Relaxed surfaces of CsAg3Se2 (C2/m)

Miller indices refer to the conventional cell with roughly a = 16.7 Å, b = 4.4 Å, c = 9.2 Å, beta = 112.2°. A slab's termination, or an adsorbate's site, needn't be the most stable one. Unless it was free, the lattice is the bulk crystal's, which may come from another functional.

A (111) slab (30 Ag, 10 Cs and 20 Se atoms), relaxed in r2SCAN:
60
Lattice="8.6536 0 0 -2.2505 10.0098 0 0 0 34.9562" pbc="T T F"
Ag 2.27 7.443 8.79
Se 1.161 5.205 9.095
Cs 7.702 2.337 9.297
Se 3.217 9.611 9.607
Ag -0.597 6.984 9.728
Ag 5.101 7.87 10.03
Se 5.576 5.224 10.542
Cs 3.181 2.334 10.585
Se -1.236 9.247 10.852
Ag 3.14 6.02 11.043
Ag 1.322 8.532 11.205
Ag 0.52 5.23 11.772
Ag 6.769 7.029 12.307
Se 0.142 2.814 12.831
Ag 6.54 4.178 12.877
Cs 4.386 9.96 13.136
Se 1.952 7.077 13.396
Ag 4.299 5.849 13.594
Se 4.474 2.889 14.212
Ag 2.121 4.044 14.172
Cs 2.047 0.066 14.422
Ag -0.146 5.825 14.626
Se 6.264 7.176 14.86
Ag -0.368 3.028 15.473
Ag 5.783 4.687 15.814
Se 7.705 0.66 16.56
Ag 5.413 1.915 16.678
Cs 3.188 7.748 16.79
Ag 3.134 3.667 16.938
Se 0.826 4.902 17.045
Se 3.311 0.681 17.911
Ag 1.003 1.916 18.019
Cs -1.301 7.844 18.167
Ag 7.378 3.668 18.278
Se 5.086 4.922 18.396
Ag 7.007 0.896 19.143
Ag 4.505 2.555 19.483
Se 4.276 8.416 20.096
Ag 2.033 9.767 20.331
Cs 2.091 5.517 20.535
Se -0.337 2.694 20.744
Ag 2.016 1.538 20.784
Ag 6.241 9.743 21.362
Se -0.066 8.516 21.56
Cs 6.154 5.632 21.82
Ag 6.25 1.405 22.079
Se 3.996 2.769 22.126
Ag 3.772 8.564 22.649
Ag 3.617 0.353 23.184
Ag 0.565 7.06 23.752
Ag -1.253 9.573 23.913
Se 3.122 6.346 24.104
Se 7.215 0.359 24.414
Cs 0.956 3.249 24.371
Ag 5.439 7.722 24.926
Ag 2.484 8.608 25.228
Se -1.33 5.982 25.35
Cs 5.089 3.246 25.659
Se 2.977 0.378 25.861
Ag -0.383 8.15 26.166

A (310) slab (24 Ag, 8 Cs and 16 Se atoms), relaxed in r2SCAN with the first 18 atoms held:
48
Lattice="9.2549 0 0 3.1636 10.2025 0 0 0 29.3715" pbc="T T F"
Se 4.135 5.17 12.724
Cs 2.728 8.601 12.698
Se 7.274 1.714 12.771
Se 1.981 1.168 13.239
Cs 9.69 4.485 13.312
Se 8.283 7.915 13.287
Ag 5.315 0.403 13.896
Ag 5.862 3.57 14.096
Ag 6.375 6.548 14.459
Ag 6.044 9.42 14.912
Ag 3.393 2.196 15.275
Ag 3.939 5.362 15.476
Cs 8.819 1.281 16.059
Se 7.274 4.597 16.132
Se 4.135 8.053 16.085
Se 5.12 0.595 16.648
Se 1.981 4.051 16.6
Cs 9.69 7.367 16.673
Ag 6.102 3.365 8.833
Cs 2.621 5.87 8.938
Ag 7.406 9.756 8.929
Se 10.03 9.17 8.954
Se 3.888 2.283 9.134
Ag 6.919 6.619 9.173
Se 8.248 4.556 9.441
Cs 0.43 1.315 9.512
Se 5.227 8.426 9.639
Ag 6.054 0.931 10.618
Ag 8.796 8.11 10.835
Ag 6.491 4.06 11.436
Ag 5.884 6.866 11.737
Ag 6.51 9.72 11.735
Ag 3.886 2.464 11.808
Ag 5.368 3.301 17.564
Ag 5.908 6.248 17.636
Ag 6.534 9.102 17.634
Ag 2.764 1.706 17.935
Ag 3.622 7.858 18.536
Ag 3.201 4.834 18.753
Se 7.191 7.542 19.733
Se 1.007 1.21 19.93
Cs 8.825 4.45 19.86
Se 5.367 3.483 20.237
Ag 5.5 9.349 20.198
Ag 5.012 6.213 20.442
Se 2.389 6.798 20.418
Cs 9.797 10.098 20.433
Ag 3.153 2.401 20.538

A (001) slab (12 Ag, 4 Cs and 8 Se atoms), relaxed in r2SCAN:
24
Lattice="4.4281 0 0 -2.214 8.3656 0 0 0 32.7253" pbc="T T F"
Cs 0 5.668 8.534
Se 2.214 3.141 9.697
Se 2.214 7.533 10.536
Ag 2.214 0.812 10.879
Ag 0 3.026 11.227
Ag 2.214 5.106 11.612
Ag 0 6.792 12.571
Ag 0 0.494 12.901
Ag 2.214 2.75 13.223
Se 0 4.37 13.639
Se 2.214 0.434 14.414
Cs 2.214 6.236 15.948
Cs 0 2.13 16.777
Se 0 7.932 18.311
Se 2.214 3.996 19.086
Ag 0 5.616 19.503
Ag 2.214 7.872 19.825
Ag 2.214 1.573 20.154
Ag 0 3.259 21.114
Ag 2.214 5.34 21.498
Ag 0 7.554 21.846
Se 0 0.833 22.189
Se 0 5.224 23.028
Cs 2.214 2.698 24.191

A (20-1) slab (12 Ag, 4 Cs and 8 Se atoms), relaxed in r2SCAN:
24
Lattice="4.4281 0 0 2.214 9.8528 0 0 0 30.3191" pbc="T T F"
Ag 4.428 5.153 8.837
Se 2.214 3.957 9.173
Ag 2.214 6.738 9.619
Cs 4.428 1.177 9.728
Se 4.428 8.133 9.866
Ag 4.428 6.108 11.475
Ag 2.214 4.136 11.802
Se 2.214 1.597 12.808
Cs 2.214 8.595 13.102
Ag 4.428 2.904 13.52
Se 4.428 5.573 13.909
Ag 2.214 4.32 14.869
Ag 2.214 1.402 15.45
Se 4.428 0.148 16.41
Ag 4.428 2.818 16.799
Cs 4.428 6.979 17.217
Se 2.214 4.125 17.511
Ag 2.214 1.585 18.518
Ag 2.214 9.467 18.844
Se 2.214 7.441 20.453
Cs 4.428 4.544 20.592
Ag 4.428 8.836 20.7
Se 2.214 1.765 21.146
Ag 4.428 0.569 21.482

A (40-1) slab (18 Ag, 6 Cs and 12 Se atoms), relaxed in r2SCAN:
36
Lattice="4.4281 0 0 2.214 17.1895 0 0 0 28.1207" pbc="T T F"
Se 4.428 4.587 8.176
Se 2.214 11.565 8.246
Cs 4.428 8.259 9.187
Ag 2.214 5.344 9.282
Ag 4.428 12.067 9.326
Ag 2.214 13.929 9.282
Cs 2.214 1.648 9.47
Ag 4.428 4.437 10.744
Se 2.214 15.792 10.964
Ag 2.214 11.766 11.103
Ag 4.428 14.29 11.325
Se 2.214 6.8 11.651
Se 4.428 2.607 12.529
Se 4.428 11.818 12.589
Ag 2.214 4.234 12.675
Ag 4.428 6.174 13.079
Ag 2.214 13.93 13.119
Cs 2.214 0.212 13.836
Cs 2.214 9.379 14.285
Ag 4.428 3.418 15.042
Ag 4.428 12.851 15.002
Ag 2.214 5.358 15.446
Se 2.214 14.963 15.532
Se 4.428 6.985 15.592
Se 2.214 2.792 16.47
Ag 2.214 12.491 16.796
Ag 4.428 15.015 17.018
Se 4.428 10.989 17.157
Ag 4.428 5.155 17.377
Cs 2.214 7.944 18.651
Ag 2.214 4.248 18.839
Ag 4.428 12.852 18.838
Ag 2.214 14.714 18.794
Cs 4.428 1.333 18.934
Se 4.428 5.005 19.945
Se 4.428 15.216 19.874

A (11-2) slab (24 Ag, 8 Cs and 16 Se atoms), relaxed in r2SCAN:
48
Lattice="8.6536 0 0 3.0043 11.4965 0 0 0 27.9849" pbc="T T F"
Se 7.1 10.122 8.62
Se 0.129 0.076 8.754
Ag 4.352 6.289 8.834
Ag 8.429 7.756 8.849
Ag 3.361 9.032 8.91
Cs 5.347 2.217 9.028
Se 6.723 5.681 9.041
Ag 9.566 10.383 9.017
Cs 9.537 3.492 9.34
Se 2.119 6.918 9.715
Ag 5.947 8.143 10.178
Ag 5.087 10.983 10.47
Ag 7.764 10.194 11.236
Ag 7.912 0.166 11.372
Ag 3.005 8.867 11.682
Se 3.047 1.632 11.842
Se 7.372 2.719 12.1
Cs 4.432 5.009 12.307
Cs 8.405 6.296 12.47
Se 5.393 8.624 12.669
Ag 5.339 1.056 12.97
Se 9.61 9.83 13.016
Ag 4.805 11.165 13.298
Ag 0.929 2.466 13.478
Ag 7.71 0.31 14.507
Ag 6.837 3.107 14.687
Ag 3.3 1.719 15.015
Se 2.033 4.442 14.968
Se 6.25 5.647 15.316
Cs 3.238 7.976 15.514
Cs 7.211 9.263 15.678
Se 1.267 0.056 15.885
Se 5.592 1.143 16.143
Ag 8.638 5.405 16.303
Ag 0.726 2.609 16.612
Ag 3.878 4.078 16.748
Ag 6.555 3.289 17.514
Ag 5.695 6.129 17.806
Se 9.524 7.354 18.27
Cs 10.759 10.779 18.645
Se 4.919 8.591 18.944
Cs 3.291 0.558 18.957
Ag 2.077 3.889 18.967
Ag 8.282 5.24 19.075
Ag 3.214 6.516 19.135
Se 8.509 2.7 19.23
Ag 7.291 7.983 19.151
Se 4.543 4.15 19.365

A (11-2) slab (36 Ag, 12 Cs and 24 Se atoms), relaxed in r2SCAN:
72
Lattice="8.6536 0 0 3.0043 11.4965 0 0 0 34.3651" pbc="T T F"
Se 7.06 10.095 8.595
Se 0.083 0.071 8.724
Ag 4.295 6.267 8.825
Ag 8.408 7.733 8.879
Cs 5.316 2.218 8.993
Se 6.676 5.668 8.993
Ag 3.309 9.03 8.953
Ag 9.517 10.383 9.024
Cs 9.493 3.509 9.314
Se 2.091 6.917 9.763
Ag 5.9 8.102 10.159
Ag 5.101 11.014 10.386
Ag 7.712 10.1 11.227
Ag 7.916 0.202 11.335
Ag 3.051 8.94 11.748
Se 3.021 1.634 11.827
Se 7.35 2.744 12.095
Cs 4.402 5.001 12.314
Cs 8.385 6.282 12.526
Se 5.438 8.563 12.668
Ag 5.363 1.008 12.838
Se 9.595 9.855 12.99
Ag 4.749 11.097 13.2
Ag 0.932 2.506 13.439
Ag 7.681 0.372 14.489
Ag 6.833 3.142 14.72
Ag 3.28 1.531 14.842
Se 1.936 4.493 15.01
Se 6.229 5.671 15.379
Cs 3.205 7.895 15.518
Cs 7.292 9.202 15.741
Se 4.257 11.439 15.792
Se 5.546 1.192 16.12
Ag 4.23 3.948 16.177
Ag 0.722 2.502 16.382
Ag 8.475 5.307 16.651
Ag 6.551 3.177 17.714
Ag 5.65 5.982 17.983
Ag 2.142 4.536 18.188
Se 9.48 7.292 18.246
Se 5.119 8.541 18.573
Cs 10.738 10.779 18.624
Cs 3.167 0.589 18.847
Se 8.797 2.813 18.986
Se 4.436 3.991 19.355
Ag 3.092 6.953 19.524
Ag 8.192 5.342 19.645
Ag 7.345 8.112 19.876
Ag 5.441 5.978 20.926
Ag 4.627 8.884 21.165
Se 8.436 10.126 21.375
Ag 9.663 7.476 21.527
Se 3.939 11.417 21.697
Cs 6.641 2.202 21.839
Cs 1.971 3.483 22.052
Se 7.676 5.74 22.27
Se 3.352 6.85 22.538
Ag 6.326 11.041 22.617
Ag 7.109 8.282 23.03
Ag 10.318 9.881 23.138
Ag 4.276 8.967 23.979
Ag 0.472 0.382 24.206
Se 4.281 1.567 24.602
Cs 5.533 4.975 25.051
Ag 8.513 9.597 25.341
Se 8.35 2.817 25.372
Cs 9.71 6.266 25.372
Ag 6.068 10.951 25.412
Ag 6.618 0.751 25.486
Ag 2.077 2.217 25.54
Se 6.289 8.413 25.641
Se 10.97 9.886 25.77

A (31-3) slab (30 Ag, 10 Cs and 20 Se atoms), relaxed in r2SCAN with the first 22 atoms held:
60
Lattice="10.6818 0 0 -0.3196 11.8783 0 0 0 28.6654" pbc="T T F"
Cs 0.763 6.009 12.406
Ag 2.316 11.828 12.446
Ag 8.71 2.533 12.734
Se 0.719 9.648 12.782
Ag 10.321 0.05 12.971
Ag 5.523 2.483 13.193
Ag 7.134 0.001 13.43
Se 4.124 4.764 13.382
Ag 2.527 2.584 13.718
Cs 4.08 8.403 13.758
Se 4.506 0.196 14.27
Se 8.585 4.74 14.396
Ag 10.563 2.352 14.948
Cs 8.691 8.411 14.907
Ag 5.956 4.935 15.235
Se 8.967 0.172 15.283
Ag 7.567 2.452 15.473
Ag 2.77 4.885 15.694
Ag 4.381 2.403 15.932
Se 1.371 7.166 15.883
Ag 10.456 4.986 16.219
Cs 1.327 10.805 16.26
Cs 9.492 3.156 8.257
Se 9.307 11.444 8.279
Ag 9.811 8.991 8.614
Se 9.637 6.543 8.91
Ag 1.371 6.959 9.042
Ag 7.299 10.219 9.379
Se 3.038 11.718 9.536
Cs 3.501 3.458 9.858
Se 3.64 7.18 9.978
Ag 4.599 9.593 10.057
Ag 0.734 0.044 10.195
Ag 1.82 9.376 10.387
Ag 8.606 0.569 10.647
Se 6.883 2.512 10.816
Ag 5.389 0.338 11.099
Cs 6.843 6.096 11.161
Ag 9.312 9.662 11.325
Se 6.734 9.645 11.832
Se 0.647 2.325 11.856
Se 1.762 2.611 16.809
Se 6.037 7.169 16.833
Ag 3.459 7.152 17.341
Cs 5.928 10.718 17.504
Ag 7.701 4.598 17.567
Se 6.208 2.424 17.849
Ag 4.485 4.366 18.018
Ag 0.269 7.438 18.278
Ag 1.675 4.891 18.47
Ag 8.172 7.221 18.608
Se 9.131 9.634 18.688
Cs 9.589 1.478 18.808
Se 9.733 5.096 19.13
Ag 5.472 6.595 19.286
Ag 0.718 9.855 19.623
Se 3.134 10.271 19.756
Ag 2.96 7.823 20.051
Cs 3.599 1.78 20.408
Se 3.464 5.37 20.386
